Relaxed structures from a DFT study of Cu (Fm-3m); in tension along [111]

They can include metastable forms, forms that only their symmetry keeps from distorting, and reference structures, such as a clean host or a free molecule. Many lattices were held, and may come from another functional.

The crystal (Cu), relaxed in r2SCAN with its tensile strain held at 1% and its other strains free:
{"group": "R-3m", "cell": {"a": 2.52, "c": 6.251}, "sites": [["Cu", "3a", 0, 0, 0]]}

The crystal (Cu), relaxed in r2SCAN with its tensile strain held at 2.5% and its other strains free:
{"group": "R-3m", "cell": {"a": 2.512, "c": 6.344}, "sites": [["Cu", "3a", 0, 0, 0]]}

The crystal (Cu), relaxed in r2SCAN with its tensile strain held at 5% and its other strains free:
{"group": "R-3m", "cell": {"a": 2.499, "c": 6.499}, "sites": [["Cu", "3a", 0, 0, 0]]}

The crystal (Cu), relaxed in r2SCAN with its tensile strain held at 7.5% and its other strains free:
{"group": "R-3m", "cell": {"a": 2.489, "c": 6.653}, "sites": [["Cu", "3a", 0, 0, 0]]}

The crystal (Cu), relaxed in r2SCAN with its tensile strain held at 10% and its other strains free:
{"group": "R-3m", "cell": {"a": 2.48, "c": 6.808}, "sites": [["Cu", "3a", 0, 0, 0]]}

The crystal (Cu), relaxed in r2SCAN with its tensile strain held at 12.5% and its other strains free:
{"group": "R-3m", "cell": {"a": 2.473, "c": 6.963}, "sites": [["Cu", "3a", 0, 0, 0]]}

The crystal (Cu), relaxed in r2SCAN with its tensile strain held at 15% and its other strains free:
{"group": "R-3m", "cell": {"a": 2.466, "c": 7.118}, "sites": [["Cu", "3a", 0, 0, 0]]}

The crystal (Cu), relaxed in r2SCAN with its tensile strain held at 17.5% and its other strains free:
{"group": "R-3m", "cell": {"a": 2.46, "c": 7.272}, "sites": [["Cu", "3a", 0, 0, 0]]}

The crystal (Cu), relaxed in r2SCAN with its tensile strain held at 20% and its other strains free:
{"group": "R-3m", "cell": {"a": 2.455, "c": 7.427}, "sites": [["Cu", "3a", 0, 0, 0]]}

The crystal (Cu), relaxed in r2SCAN with its tensile strain held at 25% and its other strains free:
{"group": "R-3m", "cell": {"a": 2.445, "c": 7.736}, "sites": [["Cu", "3a", 0, 0, 0]]}

The crystal (Cu), relaxed in r2SCAN with its tensile strain held at 27.5% and its other strains free:
{"group": "R-3m", "cell": {"a": 2.442, "c": 7.891}, "sites": [["Cu", "3a", 0, 0, 0]]}

The crystal (Cu), relaxed in r2SCAN with its tensile strain held at 22.5% and its other strains free:
{"group": "R-3m", "cell": {"a": 2.45, "c": 7.582}, "sites": [["Cu", "3a", 0, 0, 0]]}

The crystal (Cu), relaxed in r2SCAN with its tensile strain held at 18.75% and its other strains free:
{"group": "R-3m", "cell": {"a": 2.458, "c": 7.35}, "sites": [["Cu", "3a", 0, 0, 0]]}

The crystal (Cu), relaxed in r2SCAN with its tensile strain held at 18.12% and its other strains free:
{"group": "R-3m", "cell": {"a": 2.459, "c": 7.311}, "sites": [["Cu", "3a", 0, 0, 0]]}

The crystal (Cu), relaxed in PBEsol with its tensile strain held at 1% and its other strains free:
{"group": "R-3m", "cell": {"a": 2.513, "c": 6.233}, "sites": [["Cu", "3a", 0, 0, 0]]}

The crystal (Cu), relaxed in PBEsol with its tensile strain held at 2.5% and its other strains free:
{"group": "R-3m", "cell": {"a": 2.504, "c": 6.326}, "sites": [["Cu", "3a", 0, 0, 0]]}

The crystal (Cu), relaxed in PBEsol with its tensile strain held at 5% and its other strains free:
{"group": "R-3m", "cell": {"a": 2.492, "c": 6.48}, "sites": [["Cu", "3a", 0, 0, 0]]}

The crystal (Cu), relaxed in PBEsol with its tensile strain held at 7.5% and its other strains free:
{"group": "R-3m", "cell": {"a": 2.481, "c": 6.634}, "sites": [["Cu", "3a", 0, 0, 0]]}

The crystal (Cu), relaxed in PBEsol with its tensile strain held at 10% and its other strains free:
{"group": "R-3m", "cell": {"a": 2.473, "c": 6.789}, "sites": [["Cu", "3a", 0, 0, 0]]}

The crystal (Cu), relaxed in PBEsol with its tensile strain held at 12.5% and its other strains free:
{"group": "R-3m", "cell": {"a": 2.465, "c": 6.943}, "sites": [["Cu", "3a", 0, 0, 0]]}

The crystal (Cu), relaxed in PBEsol with its tensile strain held at 15% and its other strains free:
{"group": "R-3m", "cell": {"a": 2.459, "c": 7.097}, "sites": [["Cu", "3a", 0, 0, 0]]}

The crystal (Cu), relaxed in PBEsol with its tensile strain held at 17.5% and its other strains free:
{"group": "R-3m", "cell": {"a": 2.453, "c": 7.252}, "sites": [["Cu", "3a", 0, 0, 0]]}

The crystal (Cu), relaxed in PBEsol with its tensile strain held at 20% and its other strains free:
{"group": "R-3m", "cell": {"a": 2.447, "c": 7.406}, "sites": [["Cu", "3a", 0, 0, 0]]}

The crystal (Cu), relaxed in PBEsol with its tensile strain held at 25% and its other strains free:
{"group": "R-3m", "cell": {"a": 2.439, "c": 7.715}, "sites": [["Cu", "3a", 0, 0, 0]]}

The crystal (Cu), relaxed in PBEsol with its tensile strain held at 27.5% and its other strains free:
{"group": "R-3m", "cell": {"a": 2.434, "c": 7.869}, "sites": [["Cu", "3a", 0, 0, 0]]}

The crystal (Cu), relaxed in PBEsol with its tensile strain held at 30% and its other strains free:
{"group": "R-3m", "cell": {"a": 2.431, "c": 8.023}, "sites": [["Cu", "3a", 0, 0, 0]]}

The crystal (Cu), relaxed in PBEsol with its tensile strain held at 22.5% and its other strains free:
{"group": "R-3m", "cell": {"a": 2.443, "c": 7.56}, "sites": [["Cu", "3a", 0, 0, 0]]}

The crystal (Cu), relaxed in RPBE with its tensile strain held at 1% and its other strains free:
{"group": "R-3m", "cell": {"a": 2.591, "c": 6.425}, "sites": [["Cu", "3a", 0, 0, 0]]}

The crystal (Cu), relaxed in RPBE with its tensile strain held at 2.5% and its other strains free:
{"group": "R-3m", "cell": {"a": 2.582, "c": 6.521}, "sites": [["Cu", "3a", 0, 0, 0]]}

The crystal (Cu), relaxed in RPBE with its tensile strain held at 5% and its other strains free:
{"group": "R-3m", "cell": {"a": 2.57, "c": 6.68}, "sites": [["Cu", "3a", 0, 0, 0]]}

The crystal (Cu), relaxed in RPBE with its tensile strain held at 7.5% and its other strains free:
{"group": "R-3m", "cell": {"a": 2.56, "c": 6.839}, "sites": [["Cu", "3a", 0, 0, 0]]}

The crystal (Cu), relaxed in RPBE with its tensile strain held at 10% and its other strains free:
{"group": "R-3m", "cell": {"a": 2.552, "c": 6.998}, "sites": [["Cu", "3a", 0, 0, 0]]}

The crystal (Cu), relaxed in RPBE with its tensile strain held at 12.5% and its other strains free:
{"group": "R-3m", "cell": {"a": 2.544, "c": 7.157}, "sites": [["Cu", "3a", 0, 0, 0]]}

The crystal (Cu), relaxed in RPBE with its tensile strain held at 15% and its other strains free:
{"group": "R-3m", "cell": {"a": 2.538, "c": 7.316}, "sites": [["Cu", "3a", 0, 0, 0]]}

The crystal (Cu), relaxed in RPBE with its tensile strain held at 17.5% and its other strains free:
{"group": "R-3m", "cell": {"a": 2.532, "c": 7.475}, "sites": [["Cu", "3a", 0, 0, 0]]}

The crystal (Cu), relaxed in RPBE with its tensile strain held at 20% and its other strains free:
{"group": "R-3m", "cell": {"a": 2.527, "c": 7.634}, "sites": [["Cu", "3a", 0, 0, 0]]}

The crystal (Cu), relaxed in RPBE with its tensile strain held at 25% and its other strains free:
{"group": "R-3m", "cell": {"a": 2.518, "c": 7.952}, "sites": [["Cu", "3a", 0, 0, 0]]}

The crystal (Cu), relaxed in RPBE with its tensile strain held at 27.5% and its other strains free:
{"group": "R-3m", "cell": {"a": 2.514, "c": 8.111}, "sites": [["Cu", "3a", 0, 0, 0]]}

The crystal (Cu), relaxed in RPBE with its tensile strain held at 22.5% and its other strains free:
{"group": "R-3m", "cell": {"a": 2.522, "c": 7.793}, "sites": [["Cu", "3a", 0, 0, 0]]}
